Relaxed structures from a DFT study of the hcp Ru(0001) / 4 atomic planes of Mo2N (fcc metal with ordered N in half of its octahedral holes)(001) / hcp Ru(0001) junction

They can include metastable forms and reference structures, such as a clean host or a free molecule. Learned potentials proposed many of the starting structures, and made any amorphous part.

The stack (Mo48N24Ru169), relaxed in r2SCAN under constraints:
241
Lattice="9.6716 0 0 4.0187 11.1671 0 0 0 41" pbc="T T F"
Ru 5.575 0.217 6.5
Ru 2.967 0.874 6.5
Ru 10.03 1.531 6.5
Ru 7.422 2.188 6.5
Ru 4.814 2.845 6.5
Ru 2.206 3.502 6.5
Ru 9.269 4.158 6.5
Ru 6.661 4.815 6.5
Ru 4.053 5.472 6.5
Ru 11.116 6.129 6.5
Ru 8.508 6.786 6.5
Ru 5.9 7.443 6.5
Ru 3.292 8.1 6.5
Ru 10.355 8.757 6.5
Ru 7.747 9.414 6.5
Ru 5.139 10.07 6.5
Ru 12.202 10.727 6.5
Ru 0.003 0.002 8.629
Ru 7.067 0.659 8.629
Ru 4.458 1.316 8.629
Ru 1.85 1.973 8.629
Ru 8.914 2.629 8.629
Ru 6.305 3.286 8.629
Ru 3.697 3.943 8.629
Ru 10.761 4.6 8.629
Ru 8.152 5.257 8.629
Ru 5.544 5.914 8.629
Ru 2.936 6.571 8.629
Ru 9.999 7.228 8.629
Ru 7.391 7.885 8.629
Ru 4.783 8.541 8.629
Ru 11.846 9.198 8.629
Ru 9.238 9.855 8.629
Ru 6.63 10.512 8.629
Ru 2.974 0.863 10.749
Ru 10.021 1.509 10.749
Ru 7.416 2.18 10.743
Ru 4.811 2.83 10.734
Ru 2.21 3.497 10.734
Ru 9.272 4.166 10.741
Ru 4.056 5.483 10.746
Ru 11.119 6.145 10.738
Ru 5.579 0.223 10.775
Ru 6.657 4.822 10.754
Ru 8.493 6.791 10.755
Ru 5.902 7.446 10.758
Ru 3.295 8.101 10.763
Ru 10.355 8.762 10.759
Ru 7.748 9.418 10.768
Ru 5.142 10.077 10.779
Ru 12.201 10.733 10.773
Ru 1.835 1.943 12.832
Ru 8.921 2.655 12.818
Ru 6.249 3.282 12.827
Ru 3.753 3.938 12.802
Ru 10.789 4.63 12.802
Ru 0.004 0.013 12.941
Ru 7.061 0.687 12.946
Ru 4.463 1.357 12.875
Ru 8.173 5.251 12.876
Ru 5.522 5.908 12.903
Ru 2.931 6.558 12.884
Ru 9.962 7.196 12.86
Ru 7.389 7.884 12.917
Ru 4.783 8.548 12.909
Ru 11.862 9.2 12.898
Ru 9.251 9.871 12.912
Ru 6.653 10.511 12.917
Ru 2.319 3.425 14.828
Ru 7.457 2.409 14.932
Ru 10.365 8.716 14.934
Ru 2.962 0.93 14.98
Ru 10.011 1.659 15.039
Ru 9.465 4.117 14.955
Ru 6.633 4.747 14.95
Ru 11.08 6.156 15.022
Ru 5.866 7.478 14.98
Ru 3.287 8.104 14.983
Ru 7.786 9.446 15.023
Ru 5.558 0.449 15.132
Ru 8.404 6.744 15.107
Ru 5.208 10.075 15.085
Ru 12.222 10.708 15.074
Ru 4.058 5.364 15.159
Mo 4.518 2.651 16.79
N 3.731 4.567 17.144
Mo 10.246 9.932 17.073
N 12.064 10.824 17.145
Mo 0.907 0.774 17.237
N 5.544 0.857 17.212
Mo 7.491 1.675 17.208
Mo 1.721 3.699 17.207
Mo 8.431 4.503 17.154
Mo 2.801 6.518 17.183
N 5.739 10.09 17.244
Mo 5.694 5.561 17.251
N 7.68 6.386 17.265
Mo 9.688 7.292 17.282
Mo 6.759 8.278 17.3
Mo 3.786 9.187 17.273
Mo 7.695 11.053 17.307
N 11.505 8.293 17.54
Mo 2.719 1.836 18.961
N 4.668 2.702 18.968
Mo 6.552 3.589 18.998
Mo 10.515 5.45 19.001
Mo 9.502 2.729 19.125
Mo 4.751 7.362 19.116
Mo 8.631 9.159 19.143
Mo 12.657 11.153 19.082
N 8.593 4.549 19.312
Mo 3.753 4.606 19.306
N 2.766 6.425 19.33
N 10.588 10.147 19.324
Mo 5.623 0.807 19.373
N 0.821 0.897 19.357
Mo 7.669 6.422 19.352
N 6.677 8.261 19.436
Mo 5.752 10.116 19.354
Mo 11.538 8.31 19.544
Mo 5.675 5.477 20.984
Mo 7.715 11.108 20.967
Mo 7.53 1.748 21.138
N 2.711 1.783 21.091
N 6.647 3.634 21.132
N 10.515 5.476 21.099
Mo 4.701 2.704 21.224
Mo 1.833 3.66 21.189
N 4.75 7.345 21.238
Mo 3.849 9.246 21.167
N 12.536 11.088 21.158
Mo 9.608 7.347 21.26
N 8.627 9.217 21.253
Mo 0.807 0.848 21.444
Mo 8.549 4.552 21.443
Mo 10.574 10.16 21.434
Mo 2.764 6.396 21.458
Mo 6.69 8.286 21.534
N 5.645 5.477 23.013
N 7.719 11.112 22.988
Mo 5.561 0.848 23.153
Mo 2.807 1.796 23.232
Mo 3.831 4.488 23.204
Mo 10.329 5.478 23.239
Mo 7.473 6.409 23.246
Mo 5.868 10.22 23.228
N 7.532 1.752 23.28
Mo 9.556 2.643 23.255
Mo 6.602 3.573 23.306
N 1.757 3.655 23.319
Mo 11.564 8.348 23.29
N 3.867 9.243 23.286
Mo 12.581 11.106 23.271
Mo 4.612 7.329 23.396
N 9.605 7.41 23.413
Mo 8.668 9.28 23.379
Ru 6.999 1.631 25.411
Ru 4.387 2.253 25.371
Ru 1.752 2.98 25.369
Ru 9.91 8.161 25.432
Ru 4.622 9.534 25.396
Ru 2.522 0.405 25.539
Ru 9.611 1.035 25.53
Ru 7.273 8.877 25.505
Ru 9.161 10.89 25.528
Ru 8.856 3.691 25.555
Ru 6.232 4.344 25.623
Ru 3.63 5.046 25.588
Ru 2.867 7.502 25.594
Ru 11.72 10.195 25.561
Ru 10.71 5.591 25.713
Ru 8.108 6.223 25.653
Ru 5.52 6.867 25.661
Ru 6.63 0.122 27.617
Ru 4.037 0.798 27.624
Ru 1.427 1.436 27.626
Ru 8.491 2.102 27.621
Ru 5.875 2.756 27.619
Ru 3.276 3.409 27.631
Ru 8.789 9.318 27.636
Ru 6.183 9.971 27.631
Ru 13.259 10.633 27.619
Ru 10.328 4.049 27.69
Ru 7.729 4.721 27.716
Ru 5.098 5.371 27.742
Ru 9.586 6.695 27.732
Ru 6.989 7.371 27.715
Ru 4.361 8.018 27.676
Ru 11.411 8.664 27.666
Ru 2.522 6.046 27.77
Ru 2.542 0.343 29.779
Ru 9.601 0.999 29.78
Ru 6.998 1.652 29.762
Ru 4.392 2.311 29.766
Ru 1.786 2.955 29.767
Ru 8.844 3.611 29.799
Ru 6.235 4.266 29.804
Ru 3.624 4.916 29.816
Ru 10.688 5.586 29.821
Ru 8.083 6.254 29.811
Ru 5.478 6.922 29.803
Ru 2.867 7.589 29.808
Ru 9.924 8.246 29.788
Ru 7.319 8.899 29.801
Ru 4.71 9.553 29.78
Ru 11.778 10.203 29.79
Ru 9.165 10.852 29.776
Ru 6.641 0.127 31.918
Ru 4.033 0.783 31.918
Ru 1.425 1.44 31.918
Ru 8.488 2.097 31.918
Ru 5.88 2.754 31.918
Ru 3.272 3.411 31.918
Ru 10.335 4.068 31.918
Ru 7.727 4.725 31.918
Ru 5.119 5.382 31.918
Ru 2.511 6.039 31.918
Ru 9.574 6.696 31.918
Ru 6.966 7.352 31.918
Ru 4.358 8.009 31.918
Ru 11.421 8.666 31.918
Ru 8.813 9.323 31.918
Ru 6.205 9.98 31.918
Ru 13.268 10.637 31.918
Ru 2.541 0.342 34.047
Ru 9.605 0.999 34.047
Ru 6.997 1.656 34.047
Ru 4.388 2.313 34.047
Ru 1.78 2.969 34.047
Ru 8.844 3.626 34.047
Ru 6.235 4.283 34.047
Ru 3.627 4.94 34.047
Ru 10.691 5.597 34.047
Ru 8.082 6.254 34.047
Ru 5.474 6.911 34.047
Ru 2.866 7.568 34.047
Ru 9.929 8.225 34.047
Ru 7.321 8.881 34.047
Ru 4.713 9.538 34.047
Ru 11.776 10.195 34.047
Ru 9.168 10.852 34.047

One of the parted halves (Mo48N24Ru85), relaxed in r2SCAN with the first 34 atoms held:
157
Lattice="9.6716 0 0 4.0187 11.1671 0 0 0 41" pbc="T T F"
Ru 5.575 0.217 6.5
Ru 2.967 0.874 6.5
Ru 10.03 1.531 6.5
Ru 7.422 2.188 6.5
Ru 4.814 2.845 6.5
Ru 2.206 3.502 6.5
Ru 9.269 4.158 6.5
Ru 6.661 4.815 6.5
Ru 4.053 5.472 6.5
Ru 11.116 6.129 6.5
Ru 8.508 6.786 6.5
Ru 5.9 7.443 6.5
Ru 3.292 8.1 6.5
Ru 10.355 8.757 6.5
Ru 7.747 9.414 6.5
Ru 5.139 10.07 6.5
Ru 12.202 10.727 6.5
Ru 0.003 0.002 8.629
Ru 7.067 0.659 8.629
Ru 4.458 1.316 8.629
Ru 1.85 1.973 8.629
Ru 8.914 2.629 8.629
Ru 6.305 3.286 8.629
Ru 3.697 3.943 8.629
Ru 10.761 4.6 8.629
Ru 8.152 5.257 8.629
Ru 5.544 5.914 8.629
Ru 2.936 6.571 8.629
Ru 9.999 7.228 8.629
Ru 7.391 7.885 8.629
Ru 4.783 8.541 8.629
Ru 11.846 9.198 8.629
Ru 9.238 9.855 8.629
Ru 6.63 10.512 8.629
Ru 7.426 2.167 10.746
Ru 4.812 2.831 10.745
Ru 9.269 4.155 10.743
Ru 6.656 4.817 10.738
Ru 4.04 5.474 10.732
Ru 11.104 6.133 10.738
Ru 8.499 6.798 10.744
Ru 5.578 0.204 10.777
Ru 2.969 0.86 10.757
Ru 10.034 1.51 10.76
Ru 2.204 3.49 10.752
Ru 5.897 7.463 10.756
Ru 3.287 8.123 10.764
Ru 10.358 8.779 10.776
Ru 7.746 9.427 10.773
Ru 5.141 10.082 10.788
Ru 12.207 10.727 10.775
Ru 8.922 2.629 12.849
Ru 6.316 3.284 12.824
Ru 3.702 3.933 12.845
Ru 10.77 4.587 12.822
Ru 8.151 5.257 12.816
Ru 5.514 5.907 12.805
Ru 2.906 6.579 12.824
Ru 7.057 0.642 12.944
Ru 4.454 1.313 12.895
Ru 1.862 1.977 12.887
Ru 9.972 7.245 12.851
Ru 7.393 7.9 12.888
Ru 4.782 8.556 12.923
Ru 9.659 -0.001 12.971
Ru 11.85 9.214 12.967
Ru 9.236 9.851 12.974
Ru 6.638 10.504 12.97
Ru 4.827 2.873 14.944
Ru 6.629 4.807 14.919
Ru 4.027 5.485 14.904
Ru 11.064 6.112 14.872
Ru 8.48 6.736 14.94
Ru 5.909 7.373 14.928
Ru 2.969 0.969 14.997
Ru 10.026 1.641 14.98
Ru 7.414 2.26 14.958
Ru 9.268 4.121 14.96
Ru 3.322 8.018 15
Ru 5.553 0.296 15.114
Ru 2.253 3.486 15.128
Ru 10.413 8.662 15.109
Ru 7.771 9.356 15.138
Ru 5.14 10.074 15.147
Ru 12.171 10.805 15.116
N 2.926 4.317 17.11
Mo 7.783 4.319 17.131
N 4.832 0.63 17.284
Mo 9.588 0.557 17.253
Mo 3.751 2.452 17.292
Mo 10.512 3.342 17.339
Mo 5.02 5.278 17.265
Mo 11.838 6.205 17.27
Mo 5.823 8.069 17.285
N 10.72 8.055 17.272
Mo 12.595 9.022 17.325
N 4.942 9.921 17.258
Mo 9.634 9.889 17.272
Mo 6.873 10.867 17.298
Mo 6.779 1.565 17.369
Mo 8.748 7.131 17.391
N 6.879 6.194 17.547
N 8.668 2.463 17.589
Mo 1.891 1.534 19.094
Mo 5.8 3.389 19.063
Mo 9.721 5.265 19.066
Mo 3.941 7.142 19.095
Mo 7.794 8.999 19.113
Mo 11.694 10.844 19.104
Mo 2.873 4.315 19.235
Mo 4.815 0.634 19.391
N 9.621 0.618 19.403
N 3.85 2.485 19.42
N 7.75 4.335 19.358
N 11.648 6.183 19.413
N 5.879 8.054 19.436
Mo 10.723 8.053 19.376
Mo 4.925 9.917 19.385
N 9.763 9.918 19.391
Mo 8.671 2.474 19.597
Mo 6.838 6.2 19.558
N 1.914 1.547 21.234
N 5.784 3.409 21.233
N 9.715 5.27 21.227
N 3.919 7.115 21.235
N 7.817 9.003 21.239
N 11.7 10.83 21.238
Mo 6.738 1.541 21.362
Mo 10.628 3.39 21.361
Mo 4.888 5.286 21.386
Mo 8.757 7.127 21.357
Mo 12.65 8.973 21.36
Mo 6.866 10.857 21.366
Mo 9.642 0.593 21.536
Mo 7.751 4.341 21.515
Mo 11.635 6.221 21.549
Mo 9.76 9.912 21.529
Mo 3.867 2.452 21.551
Mo 5.862 8.071 21.553
Mo 4.784 0.616 23.185
Mo 8.7 2.471 23.165
Mo 2.921 4.337 23.178
Mo 9.702 5.269 23.25
Mo 6.8 6.191 23.176
Mo 10.717 8.049 23.188
Mo 4.922 9.923 23.205
Mo 1.91 1.546 23.259
Mo 5.8 3.397 23.255
Mo 3.917 7.124 23.264
Mo 7.808 8.977 23.256
Mo 11.713 10.859 23.253
N 6.75 1.545 23.541
N 10.632 3.403 23.538
N 8.754 7.123 23.54
N 12.644 8.992 23.538
N 6.877 10.845 23.544
N 4.87 5.265 23.559

One of the parted halves (Ru85), relaxed in r2SCAN with the first 34 atoms held:
85
Lattice="9.6716 0 0 4.0187 11.1671 0 0 0 41" pbc="T T F"
Ru 8.004 0.609 32.027
Ru 5.396 1.266 32.027
Ru 2.787 1.923 32.027
Ru 9.851 2.58 32.027
Ru 7.243 3.237 32.027
Ru 4.634 3.894 32.027
Ru 2.026 4.551 32.027
Ru 9.09 5.208 32.027
Ru 6.481 5.865 32.027
Ru 3.873 6.521 32.027
Ru 10.937 7.178 32.027
Ru 8.328 7.835 32.027
Ru 5.72 8.492 32.027
Ru 12.784 9.149 32.027
Ru 10.176 9.806 32.027
Ru 7.567 10.463 32.027
Ru 4.959 11.12 32.027
Ru 2.432 0.394 34.156
Ru 9.495 1.051 34.156
Ru 6.887 1.708 34.156
Ru 4.279 2.365 34.156
Ru 1.671 3.022 34.156
Ru 8.734 3.679 34.156
Ru 6.126 4.336 34.156
Ru 3.518 4.992 34.156
Ru 10.581 5.649 34.156
Ru 7.973 6.306 34.156
Ru 5.365 6.963 34.156
Ru 2.757 7.62 34.156
Ru 9.82 8.277 34.156
Ru 7.212 8.934 34.156
Ru 4.604 9.591 34.156
Ru 11.667 10.248 34.156
Ru 9.059 10.904 34.156
Ru 2.436 0.397 25.702
Ru 9.501 1.05 25.702
Ru 6.893 1.711 25.702
Ru 4.284 2.365 25.702
Ru 1.678 3.023 25.702
Ru 8.739 3.68 25.702
Ru 6.131 4.336 25.701
Ru 3.523 4.994 25.702
Ru 10.585 5.65 25.701
Ru 7.979 6.306 25.702
Ru 5.369 6.965 25.702
Ru 2.764 7.62 25.702
Ru 9.825 8.28 25.702
Ru 7.218 8.934 25.702
Ru 4.609 9.592 25.702
Ru 11.672 10.248 25.702
Ru 9.064 10.904 25.701
Ru 8.005 0.61 27.752
Ru 5.397 1.266 27.752
Ru 2.788 1.923 27.752
Ru 9.852 2.58 27.752
Ru 7.244 3.237 27.752
Ru 4.636 3.894 27.752
Ru 2.027 4.552 27.752
Ru 9.091 5.208 27.752
Ru 6.482 5.865 27.752
Ru 3.874 6.522 27.752
Ru 10.938 7.179 27.752
Ru 8.33 7.835 27.751
Ru 5.721 8.492 27.752
Ru 12.785 9.149 27.752
Ru 10.177 9.806 27.753
Ru 7.568 10.463 27.751
Ru 4.96 11.12 27.753
Ru 2.432 0.394 29.897
Ru 9.495 1.051 29.897
Ru 6.887 1.708 29.897
Ru 4.279 2.365 29.897
Ru 1.671 3.022 29.897
Ru 8.734 3.678 29.897
Ru 6.126 4.335 29.897
Ru 3.518 4.992 29.897
Ru 10.581 5.649 29.897
Ru 7.973 6.306 29.897
Ru 5.365 6.963 29.897
Ru 2.756 7.62 29.897
Ru 9.82 8.277 29.897
Ru 7.212 8.934 29.897
Ru 4.604 9.591 29.898
Ru 11.667 10.247 29.898
Ru 9.059 10.904 29.897
